Relaxed structures: ZnS0.3125Te0.6875/Zn0.9375Mg0.0625Se on GaAs(001)

Each layer is strained to the substrate's lattice, and an alloy is one quasirandom cell.

A superlattice of the two layers (MgS9Se24Te15Zn47), relaxed in r2SCAN:
96
Lattice="7.9917 0 0 0 7.9917 0 0 0 35.3114" pbc="T T T"
Zn 7.982 4.035 0.685
Zn 3.993 3.982 0.752
Zn 0.132 7.953 0.898
Zn 3.855 7.975 0.954
Te 1.964 4.024 2.337
Te 6.019 4.034 2.36
S 1.966 7.946 2.381
Te 6.018 7.964 2.431
Zn 1.86 1.857 3.757
Zn 1.982 6.105 3.911
Zn 6.184 2.036 3.973
Zn 5.996 5.968 4.1
S 0.088 2.021 5.314
Te 3.953 2.02 5.297
S 0.054 5.995 5.315
S 3.933 5.972 5.306
Zn 0.028 0.016 6.566
Zn 0.143 4.022 6.683
Zn 3.977 7.838 6.682
Zn 3.84 4.144 6.813
S 1.963 4.035 8.225
Te 6.024 7.975 8.23
Te 1.972 0 8.274
Te 6.017 4.019 8.262
Zn 1.978 2.194 9.699
Zn 1.988 5.837 9.722
Zn 5.974 1.972 9.877
Zn 6.019 6.026 9.912
Te 3.921 1.979 11.448
Te 0.039 1.992 11.452
Te 0.07 6.013 11.451
Te 3.946 5.997 11.456
Zn 7.972 4.02 13.041
Zn 4.006 3.979 13.067
Zn 0.195 7.974 13.147
Zn 3.793 7.984 13.173
Te 6.01 7.963 14.595
Te 1.975 4.019 14.67
Te 6.009 4.027 14.691
S 1.972 7.956 14.684
Zn 1.859 1.85 16.09
Zn 6.185 1.966 16.221
Zn 1.982 6.119 16.229
Zn 5.98 6.033 16.351
S 0.053 1.964 17.611
Te 3.986 1.965 17.591
S 0.017 6.029 17.588
S 3.96 6.028 17.595
Zn 0.026 4.015 18.878
Zn 0.011 7.975 18.938
Zn 3.971 4.143 18.999
Zn 3.999 7.844 19.072
Se 1.966 4.028 20.389
Se 6.025 4.026 20.353
Se 1.969 7.952 20.423
Se 6.034 7.956 20.419
Zn 1.997 2.002 21.776
Zn 6.001 2.012 21.781
Zn 1.967 5.979 21.864
Zn 6.025 5.971 21.855
Se 0.012 2.003 23.214
Se 3.989 2.001 23.201
Se 3.995 5.985 23.249
Se 0 5.985 23.303
Zn 0.018 0.029 24.67
Zn 3.979 0.018 24.653
Zn 0.017 3.963 24.682
Zn 3.978 3.973 24.66
Se 2.003 0.001 26.122
Se 5.99 0.055 26.055
Se 5.988 3.939 26.059
Se 2.003 3.99 26.122
Zn 5.994 1.998 27.538
Mg 5.996 5.993 27.543
Zn 2.002 1.998 27.559
Zn 2.002 5.988 27.565
Se 4.004 2.003 28.979
Se 7.988 2.004 28.981
Se 0.049 5.986 29.041
Se 3.952 5.986 29.041
Zn 0.015 0.017 30.425
Zn 3.981 0.019 30.419
Zn 3.997 3.975 30.446
Zn 0.001 3.978 30.453
Se 2.003 0.021 31.843
Se 5.989 0.007 31.826
Se 2.003 3.975 31.869
Se 5.989 3.985 31.895
Zn 2.019 6.004 33.24
Zn 1.997 1.987 33.295
Zn 5.988 1.957 33.308
Zn 5.971 6.029 33.282
Se 0.02 6.05 34.647
Se 0.011 1.95 34.722
Se 3.977 1.937 34.736
Se 3.974 6.031 34.719
